Relaxed structures from a DFT study of an adlayer of atomic N on Ru/Si-terminated CsCl-type RuSi(110)

They can include metastable forms and reference structures, such as a clean host or a free molecule. Learned potentials proposed many of the starting structures, and made any amorphous part.

A slab (N14Ru32Si32), relaxed in rev-vdW-DF2 with the first 32 atoms held:
78
Lattice="10.1525 0 0 -3.3842 9.5719 0 0 0 22.5" pbc="T T F"
Ru 0.846 1.196 6
Si 3.384 1.196 6
Ru 5.922 1.196 6
Si 8.46 1.196 6
Si 0 3.59 6
Ru 2.538 3.59 6
Si 5.076 3.59 6
Ru 7.614 3.59 6
Ru -0.846 5.982 6
Si 1.692 5.982 6
Ru 4.23 5.982 6
Si 6.768 5.982 6
Si -1.692 8.375 6
Ru 0.846 8.375 6
Si 3.384 8.375 6
Ru 5.922 8.375 6
Si 0 0 8.072
Ru 2.538 0 8.072
Si 5.076 0 8.072
Ru 7.614 0 8.072
Ru -0.846 2.393 8.072
Si 1.692 2.393 8.072
Ru 4.23 2.393 8.072
Si 6.768 2.393 8.072
Si -1.692 4.786 8.072
Ru 0.846 4.786 8.072
Si 3.384 4.786 8.072
Ru 5.922 4.786 8.072
Ru -2.538 7.179 8.072
Si 0 7.179 8.072
Ru 2.538 7.179 8.072
Si 5.076 7.179 8.072
Ru 2.564 3.576 10.016
Si 5.057 3.583 10.039
Ru 7.563 3.582 9.966
Ru 5.923 8.416 10.023
Ru 0.79 1.227 10.109
Si 3.407 1.186 10.15
Ru 5.898 1.165 10.052
Si 0.082 3.595 10.085
Si 1.87 5.946 10.052
Ru 4.3 5.983 10.051
Si 3.476 8.461 10.108
Si 8.482 1.354 10.223
Ru -0.965 5.913 10.151
Si 6.757 6.103 10.247
Ru 0.806 8.201 10.232
Si -1.661 8.458 10.171
Ru 5.965 4.492 12.044
N -1.049 5.036 12.027
Ru 0.912 5.192 12.021
Ru 4.244 2.465 12.088
Ru -0.955 2.987 12.137
Ru 2.758 7.4 12.102
Ru 7.734 0.138 12.166
Ru 2.504 0.319 12.185
Ru -2.566 7.666 12.17
N 0.78 7.237 12.26
N 4.238 4.299 12.787
Si 0.249 0.645 12.904
N 2.534 2.147 12.895
N 2.695 9.16 12.928
Si 6.745 2.264 13.02
N 6.375 6.168 13.095
N 6.032 8.827 13.24
Si 5.13 7.345 13.254
N 7.567 3.756 13.392
Si 7.989 5.463 13.39
Si 1.265 3.097 13.523
Si 3.098 5.352 13.518
Si -0.364 7.798 13.481
Si 4.786 0.487 13.621
N -0.004 2.029 13.908
N 5.403 1.989 14.051
N 1.676 4.635 14.101
N 3.761 6.805 14.088
N -1.445 6.751 14.192
N 0.105 9.217 14.243

A slab (N16Ru32Si32), relaxed in rev-vdW-DF2 with the first 32 atoms held:
80
Lattice="10.1525 0 0 -3.3842 9.5719 0 0 0 22.5" pbc="T T F"
Ru 0.846 1.196 6
Si 3.384 1.196 6
Ru 5.922 1.196 6
Si 8.46 1.196 6
Si 0 3.59 6
Ru 2.538 3.59 6
Si 5.076 3.59 6
Ru 7.614 3.59 6
Ru -0.846 5.982 6
Si 1.692 5.982 6
Ru 4.23 5.982 6
Si 6.768 5.982 6
Si -1.692 8.375 6
Ru 0.846 8.375 6
Si 3.384 8.375 6
Ru 5.922 8.375 6
Si 0 0 8.072
Ru 2.538 0 8.072
Si 5.076 0 8.072
Ru 7.614 0 8.072
Ru -0.846 2.393 8.072
Si 1.692 2.393 8.072
Ru 4.23 2.393 8.072
Si 6.768 2.393 8.072
Si -1.692 4.786 8.072
Ru 0.846 4.786 8.072
Si 3.384 4.786 8.072
Ru 5.922 4.786 8.072
Ru -2.538 7.179 8.072
Si 0 7.179 8.072
Ru 2.538 7.179 8.072
Si 5.076 7.179 8.072
Ru 0.848 1.195 10.031
Ru 5.924 1.196 10.031
Ru 2.54 3.588 10.031
Ru 7.617 3.589 10.031
Ru -0.843 5.981 10.031
Ru 4.232 5.981 10.031
Ru 0.848 8.374 10.031
Ru 5.925 8.374 10.031
Si 3.383 1.197 10.146
Si 8.46 1.198 10.145
Si -0.001 3.59 10.146
Si 5.075 3.591 10.146
Si 1.692 5.983 10.146
Si 6.768 5.984 10.146
Si -1.693 8.376 10.146
Si 3.384 8.377 10.145
Ru 2.463 0.054 12.161
Ru 7.539 0.054 12.16
Ru 4.154 2.446 12.161
Ru 9.23 2.447 12.161
Ru 0.771 4.84 12.161
Ru 5.846 4.84 12.161
Ru 2.464 7.234 12.161
Ru 7.539 7.234 12.161
N 2.367 1.917 12.782
N 7.443 1.917 12.783
N -1.018 4.31 12.78
N 4.059 4.308 12.782
N 0.676 6.702 12.781
N 5.753 6.701 12.783
N -2.709 9.096 12.781
N 2.367 9.095 12.781
Si 4.583 0.349 13.7
Si 9.658 0.351 13.698
Si 1.199 2.743 13.701
Si 6.275 2.742 13.702
Si 2.892 5.134 13.701
Si 7.968 5.136 13.702
Si -0.492 7.527 13.7
Si 4.583 7.528 13.7
N -0.104 1.869 14.283
N 4.973 1.868 14.283
N 1.588 4.262 14.284
N 6.666 4.262 14.283
N -1.795 6.655 14.284
N 3.281 6.654 14.282
N -0.103 9.047 14.282
N 4.973 9.047 14.281

A slab (N16Ru32Si32), relaxed in rev-vdW-DF2 with the first 32 atoms held:
80
Lattice="10.1525 0 0 -3.3842 9.5719 0 0 0 22.5" pbc="T T F"
Ru 0.846 1.196 6
Si 3.384 1.196 6
Ru 5.922 1.196 6
Si 8.46 1.196 6
Si 0 3.59 6
Ru 2.538 3.59 6
Si 5.076 3.59 6
Ru 7.614 3.59 6
Ru -0.846 5.982 6
Si 1.692 5.982 6
Ru 4.23 5.982 6
Si 6.768 5.982 6
Si -1.692 8.375 6
Ru 0.846 8.375 6
Si 3.384 8.375 6
Ru 5.922 8.375 6
Si 0 0 8.072
Ru 2.538 0 8.072
Si 5.076 0 8.072
Ru 7.614 0 8.072
Ru -0.846 2.393 8.072
Si 1.692 2.393 8.072
Ru 4.23 2.393 8.072
Si 6.768 2.393 8.072
Si -1.692 4.786 8.072
Ru 0.846 4.786 8.072
Si 3.384 4.786 8.072
Ru 5.922 4.786 8.072
Ru -2.538 7.179 8.072
Si 0 7.179 8.072
Ru 2.538 7.179 8.072
Si 5.076 7.179 8.072
Ru 5.937 1.3 10.049
Ru 2.434 3.514 10.036
Si 5.196 3.671 10.008
Ru 4.278 5.999 10.035
Ru 0.822 1.121 10.099
Ru 7.684 3.603 10.085
Si 1.633 5.848 10.139
Ru -0.854 5.991 10.078
Ru 0.838 8.376 10.136
Si 3.376 8.376 10.1
Ru 5.891 8.439 10.063
Si 3.461 1.196 10.199
Si 8.423 1.245 10.154
Si -0.003 3.6 10.216
Si 6.785 5.956 10.221
Si -1.649 8.317 10.156
N 2.357 8.943 11.625
Ru 4.262 3.222 12.001
Ru 2.518 6.801 12.041
Si 4.841 7.148 12.054
Ru 7.562 0.283 12.211
N 3.611 1.241 12.166
Si 2.07 2.335 12.169
N 5.93 8.424 12.225
Ru -1.074 9.238 12.248
N 0.805 1.194 12.335
Ru 9.22 2.483 12.308
Ru -2.484 7.055 12.321
Ru 0.875 4.571 12.398
Ru 5.948 5.104 12.483
N -0.742 6.043 12.839
Si 4.829 0.189 12.93
N 7.519 3.544 12.856
N 2.454 3.508 13.331
Si 6.7 9.555 13.313
Si 6.124 2.648 13.367
N 4.349 6.263 13.425
Si 0.564 7.022 13.425
N 6.128 1 13.652
N 8.731 0.993 13.676
Si -1.676 4.785 13.675
N 0.429 8.657 13.703
N -0.277 3.666 13.8
Si 3.393 4.878 13.789
N 1.783 5.871 13.835
N -2.144 8.494 13.754
N 4.986 3.861 13.894
N 7.102 5.907 13.91
